Relaxed structures: R-3m Ca2PI(0001) on P63/mmc WSe2(0001)

4 cells of Ca2PI(0001) on 7 of WSe2(0001), with [2-1-10] along [5-4-10]; the film is strained by +1.8% and +1.8% in the plane and −1.4% along its normal. The learned potential PET-MAD placed the film on the substrate, for up to three pairs of terminations. DFT then relaxed up to 6 Å on each side of the interface, with the rest of the substrate held and the rest of the film rigid, and the same atoms of each slab alone.

The interface (24 Ca, 12 I, 12 P, 56 Se and 28 W atoms), relaxed in r2SCAN+rVV10:
132
Lattice="-1.6497 8.5719 0 -6.5986 -5.7146 0 0 0 61.44" pbc="T T F"
Se -6.592 -1.912 6.631
Se -3.293 -1.912 6.631
Se -4.942 0.946 6.631
Se -1.643 0.946 6.631
Se -6.592 3.803 6.631
Se -3.293 3.803 6.631
Se -1.643 6.66 6.631
W -6.595 -3.817 8.294
W -4.945 -0.959 8.294
W -1.646 -0.959 8.294
W -6.595 1.898 8.294
W -3.296 1.898 8.294
W -4.945 4.755 8.294
W -1.646 4.755 8.294
Se -6.595 -1.912 9.955
Se -3.296 -1.912 9.955
Se -4.945 0.945 9.955
Se -1.646 0.945 9.955
Se -6.595 3.803 9.955
Se -3.296 3.803 9.955
Se -1.646 6.66 9.955
Se -6.599 -3.81 13.271
Se -4.949 -0.952 13.271
Se -1.65 -0.952 13.271
Se -6.599 1.905 13.271
Se -3.299 1.905 13.271
Se -4.949 4.762 13.271
Se -1.65 4.762 13.271
W -6.599 -1.905 14.937
W -3.299 -1.905 14.937
W -4.949 0.952 14.937
W -1.65 0.952 14.937
W -6.599 3.81 14.937
W -3.299 3.81 14.937
W -1.65 6.667 14.937
Se -6.599 -3.81 16.603
Se -4.949 -0.952 16.603
Se -1.65 -0.952 16.603
Se -6.599 1.905 16.603
Se -3.299 1.905 16.603
Se -4.949 4.762 16.603
Se -1.65 4.762 16.603
Se -6.599 -1.905 19.813
Se -3.299 -1.905 19.813
Se -4.949 0.952 19.813
Se -1.65 0.952 19.813
Se -6.599 3.81 19.813
Se -3.299 3.81 19.813
Se -1.65 6.667 19.813
W -6.599 -3.81 21.479
W -4.949 -0.952 21.479
W -1.65 -0.952 21.479
W -6.599 1.905 21.479
W -3.299 1.905 21.479
W -4.949 4.762 21.479
W -1.65 4.762 21.479
Se -6.599 -1.905 23.145
Se -3.299 -1.905 23.145
Se -4.949 0.952 23.145
Se -1.65 0.952 23.145
Se -6.599 3.81 23.145
Se -3.299 3.81 23.145
Se -1.65 6.667 23.145
Se -6.623 -3.813 26.437
Se -4.971 -0.955 26.439
Se -1.674 -0.956 26.438
Se -6.62 1.903 26.436
Se -3.324 1.899 26.437
Se -4.974 4.764 26.437
Se -1.674 4.758 26.433
W -6.623 -1.908 28.102
W -3.322 -1.907 28.109
W -4.973 0.948 28.105
W -1.673 0.948 28.104
W -6.622 3.808 28.102
W -3.326 3.804 28.099
W -1.671 6.662 28.101
Se -6.622 -3.811 29.771
Se -4.978 -0.955 29.771
Se -1.665 -0.955 29.767
Se -6.622 1.906 29.767
Se -3.324 1.902 29.771
Se -4.972 4.758 29.772
Se -1.679 4.755 29.76
I -3.167 -1.295 33.288
I -7.268 0.154 33.287
Ca -4.807 0.614 35.301
Ca -2.334 7.757 35.298
Ca -1.413 3.743 35.483
Ca -5.541 5.167 35.487
P -2.278 1.248 36.653
P -6.404 2.675 36.657
P -5.584 -1.625 36.889
P -3.109 5.517 36.885
Ca -6.425 -4.052 38.108
Ca -3.949 3.091 38.107
Ca -3.089 -1.092 38.185
Ca -7.214 0.336 38.186
I -4.755 0.767 40.405
I -1.456 3.625 40.405
I -5.58 5.053 40.405
I -2.281 7.911 40.405
Ca -5.58 -1.613 42.663
Ca -2.281 1.245 42.663
Ca -6.405 2.673 42.663
Ca -3.105 5.531 42.663
P -6.404 -3.994 44.043
P -3.105 -1.136 44.043
P -7.229 0.292 44.043
P -3.93 3.15 44.043
Ca -4.755 0.769 45.422
Ca -1.455 3.627 45.422
Ca -5.579 5.055 45.422
Ca -2.28 7.912 45.422
I -5.58 -1.614 47.679
I -2.281 1.244 47.679
I -6.405 2.672 47.679
I -3.106 5.53 47.679
Ca -3.123 -1.191 49.896
Ca -7.247 0.237 49.896
Ca -6.381 -3.929 49.981
Ca -3.906 3.214 49.981
P -4.75 0.778 51.191
P -2.275 7.921 51.191
P -1.457 3.621 51.43
P -5.581 5.049 51.43
Ca -2.319 1.125 52.61
Ca -6.443 2.553 52.61
Ca -5.524 -1.449 52.793
Ca -3.05 5.694 52.793
I -3.065 -1.011 54.808
I -7.189 0.418 54.808

The strained slab of R-3m Ca2PI(0001) alone (24 Ca, 12 I and 12 P atoms), relaxed in r2SCAN+rVV10:
48
Lattice="-1.6497 8.5719 0 -6.5986 -5.7146 0 0 0 34.56" pbc="T T F"
I -3.158 -1.282 6.508
I -7.282 0.147 6.508
Ca -4.81 0.612 8.533
Ca -2.336 7.755 8.533
Ca -1.413 3.752 8.725
Ca -5.537 5.181 8.725
P -2.279 1.252 9.89
P -6.404 2.681 9.89
P -5.584 -1.62 10.128
P -3.109 5.523 10.128
Ca -6.426 -4.05 11.343
Ca -3.951 3.094 11.343
Ca -3.089 -1.085 11.424
Ca -7.213 0.344 11.424
I -4.758 0.77 13.643
I -1.458 3.628 13.643
I -5.582 5.056 13.643
I -2.283 7.914 13.643
Ca -5.582 -1.61 15.901
Ca -2.283 1.248 15.901
Ca -6.407 2.676 15.901
Ca -3.107 5.534 15.901
P -6.406 -3.991 17.281
P -3.107 -1.133 17.281
P -7.231 0.295 17.281
P -3.932 3.153 17.281
Ca -4.757 0.772 18.66
Ca -1.457 3.63 18.66
Ca -5.582 5.058 18.66
Ca -2.282 7.915 18.66
I -5.582 -1.611 20.918
I -2.283 1.247 20.918
I -6.407 2.675 20.918
I -3.108 5.533 20.918
Ca -3.125 -1.188 23.134
Ca -7.249 0.24 23.134
Ca -6.383 -3.926 23.22
Ca -3.908 3.217 23.22
P -4.752 0.781 24.429
P -2.277 7.925 24.429
P -1.459 3.624 24.668
P -5.583 5.053 24.668
Ca -2.321 1.128 25.848
Ca -6.445 2.556 25.848
Ca -5.526 -1.446 26.031
Ca -3.052 5.697 26.031
I -3.067 -1.008 28.046
I -7.191 0.421 28.046
